Relaxed point defects in Si3N4 (P31c)

Each is one defect in a periodic cell, named by the atoms that it adds and removes. Nearby atoms may have rearranged, and its site needn't be the most stable one. Unless it was free, the lattice is the bulk crystal's, which may come from another functional.

One interstitial Be atom (BeN48Si36), relaxed in r2SCAN with the lattice free:
85
Lattice="3.8945 -6.7268 -5.6364 -7.7276 0.0348 -5.6355 3.8521 6.7227 -5.6608" pbc="T T T"
N 0.004 0.07 -15.324
N 2.863 0.282 -12.602
N -1.712 2.354 -12.637
N -1.15 -2.573 -12.528
Si 0.299 -1.645 -12.46
Si -1.617 0.63 -12.458
Si 1.35 1.145 -12.476
N 0.012 0.063 -12.427
Si -2.283 -2.851 -11.272
Si 3.672 -0.582 -11.34
Si -1.366 3.437 -11.33
N -2.635 -4.539 -11.063
N 1.281 -2.104 -11.085
N 5.309 -0.07 -11.103
N -2.425 -0.015 -11.084
N 1.31 2.139 -11.064
N -2.606 4.651 -11.099
N -1.228 2.423 -9.953
N 2.904 -0.371 -9.779
N 2.211 4.423 -9.758
N 2.785 -4.065 -9.677
N -1.654 -2.289 -9.736
Si 6.13 -0.586 -9.65
N -4.858 -0.228 -9.747
Si 0.296 1.703 -9.726
Si -2.589 5.663 -9.671
Si -3.528 -4.969 -9.638
Si 1.348 -1.14 -9.638
Si -1.601 -0.547 -9.636
N 0.061 -0.001 -9.621
N 0.038 -4.472 -8.762
N 3.829 2.216 -8.821
N -3.714 2.325 -8.71
Si -0.184 -6.168 -8.477
Si -1.314 -3.419 -8.462
Si 3.679 0.519 -8.494
Si -4.018 0.651 -8.461
Si 5.412 2.893 -8.517
Si -2.009 3.135 -8.458
Si 2.544 3.307 -8.485
Si 1.605 -3.826 -8.422
Si -5.074 3.331 -8.438
N 5.309 0.017 -8.265
N -2.901 4.693 -8.32
N -2.591 -4.582 -8.239
N 1.24 -2.137 -8.24
N -2.413 0.016 -8.237
N 1.094 2.298 -8.19
Be -0.099 3.612 -7.642
N 2.846 0.321 -6.968
N 2.203 -4.412 -6.897
N -1.125 -2.607 -6.922
N -4.85 0.331 -6.928
N 2.73 4.102 -6.936
Si 2.288 -6.148 -6.812
Si 0.344 -1.69 -6.816
N 0.027 0.007 -6.815
Si -1.617 0.561 -6.805
Si 1.318 1.137 -6.807
Si -6.367 1.172 -6.813
N -1.641 2.278 -6.827
Si 4.204 5.038 -6.848
N 0.031 4.395 -6.071
N 3.872 -2.232 -5.952
N -3.847 -2.255 -5.933
Si 2.535 -3.268 -5.635
Si -2.26 -2.88 -5.634
Si -4.081 -0.559 -5.648
Si 3.654 -0.54 -5.65
Si -1.398 3.402 -5.569
Si 1.65 3.802 -5.605
N 1.266 -2.095 -5.424
N -2.431 -0.052 -5.419
N 1.261 2.129 -5.407
N 2.719 -4.091 -4.112
N -4.896 -0.266 -4.124
N 2.187 4.406 -4.096
Si 1.346 -1.095 -3.999
Si -1.601 -0.563 -3.995
N 0.025 0.026 -3.992
Si 0.372 1.72 -3.964
N 1.199 -2.14 -2.634
N -2.432 0.032 -2.608
N 1.335 2.123 -2.608
N 0.029 0.015 -1.189
